Relaxed crystal structures

Cu6TaVS8 (P-4m2), relaxed in r2SCAN:
{"group": "P-4m2", "cell": {"a": 7.685, "c": 5.437}, "sites": [["Cu", "1a", 0, 0, 0], ["Cu", "1b", 0.5, 0.5, 0], ["Cu", "4i", 0.246, 0.246, 0.5], ["Ta", "1c", 0.5, 0.5, 0.5], ["V", "1d", 0, 0, 0.5], ["S", "4j", 0.2336, 0, 0.2647], ["S", "4k", 0.2546, 0.5, 0.2562]]}

Rb2NaTaS4 (Fddd), relaxed in r2SCAN:
{"group": "Fddd", "origin": 2, "cell": {"a": 6.64, "b": 13.8, "c": 22.912}, "sites": [["Na", "8a", 0.125, 0.125, 0.125], ["Ta", "8b", 0.625, 0.125, 0.125], ["Rb", "16g", 0.125, 0.125, 0.4432], ["S", "32h", 0.8212, 0.2224, 0.1817]]}

Cs2NaTaS4 (Fddd), relaxed in r2SCAN:
{"group": "Fddd", "origin": 2, "cell": {"a": 6.643, "b": 14.249, "c": 24.378}, "sites": [["Na", "8a", 0.125, 0.125, 0.125], ["Ta", "8b", 0.625, 0.125, 0.125], ["Cs", "16g", 0.125, 0.125, 0.4452], ["S", "32h", 0.8221, 0.2185, 0.1785]]}

Cs2NaTaS4 (C2/c), relaxed in r2SCAN:
{"group": "C2/c", "cell": {"a": 14.231, "b": 6.682, "c": 14.197, "beta": 120.89}, "sites": [["Cs", "8f", 0.1594, 0.182, 0.1073], ["Na", "4e", 0, 0.362, 0.25], ["Ta", "4e", 0, 0.8581, 0.25], ["S", "8f", 0.0606, 0.3365, 0.6596], ["S", "8f", 0.1398, 0.0557, 0.3718]]}

CsNa2TaS4 (I-42m), relaxed in r2SCAN:
{"group": "I-42m", "cell": {"a": 7.264, "c": 8.986}, "sites": [["Ta", "2a", 0, 0, 0], ["Cs", "2b", 0, 0, 0.5], ["Na", "4d", 0, 0.5, 0.25], ["S", "8i", 0.1813, 0.1813, 0.1464]]}

Cs3TaS4 (Cmc21), relaxed in r2SCAN:
{"group": "Cmc2_1", "cell": {"a": 11.462, "b": 12.635, "c": 8.293}, "sites": [["Ta", "4a", 0, 0.2373, 0], ["Cs", "4a", 0, 0.322, 0.4958], ["Cs", "8b", 0.2093, 0.9516, -0.0006], ["S", "8b", 0.1627, 0.2151, 0.1542], ["S", "4a", 0, 0.4047, 0.8961], ["S", "4a", 0, 0.1157, 0.7964]]}

CsK2TaS4 (Cmc21), relaxed in r2SCAN:
{"group": "Cmc2_1", "cell": {"a": 10.588, "b": 12.053, "c": 8.094}, "sites": [["Ta", "4a", 0, 0.2226, 0], ["Cs", "4a", 0, 0.3215, 0.4924], ["K", "8b", 0.2102, 0.9426, 0.0027], ["S", "8b", 0.177, 0.1984, 0.1559], ["S", "4a", 0, 0.4004, 0.9034], ["S", "4a", 0, 0.0958, 0.7901]]}

Cs2NaTaS4 (P21/m), relaxed in r2SCAN:
{"group": "P2_1/m", "cell": {"a": 7.25, "b": 7.37, "c": 9.923, "beta": 88.24}, "sites": [["Ta", "2e", 0.2072, 0.25, 0.2574], ["Na", "2e", 0.5974, 0.25, 0.0375], ["Cs", "2e", 0.114, 0.25, 0.8392], ["Cs", "2e", 0.6974, 0.25, 0.5054], ["S", "4f", 0.3606, 0.4998, 0.1786], ["S", "2e", 0.9149, 0.25, 0.1809], ["S", "2e", 0.1995, 0.25, 0.4857]]}

Cs2NaTaS4 (Cmc21), relaxed in r2SCAN:
{"group": "Cmc2_1", "cell": {"a": 7.4, "b": 15.257, "c": 9.909}, "sites": [["Ta", "4a", 0, 0.1657, 0], ["Na", "4a", 0, 0.2908, 0.7172], ["Cs", "4a", 0, 0.0975, 0.4278], ["Cs", "4a", 0, 0.4407, 0.3], ["S", "8b", 0.2446, 0.1062, 0.104], ["S", "4a", 0, 0.3155, 0.9988], ["S", "4a", 0, 0.1169, 0.7829]]}
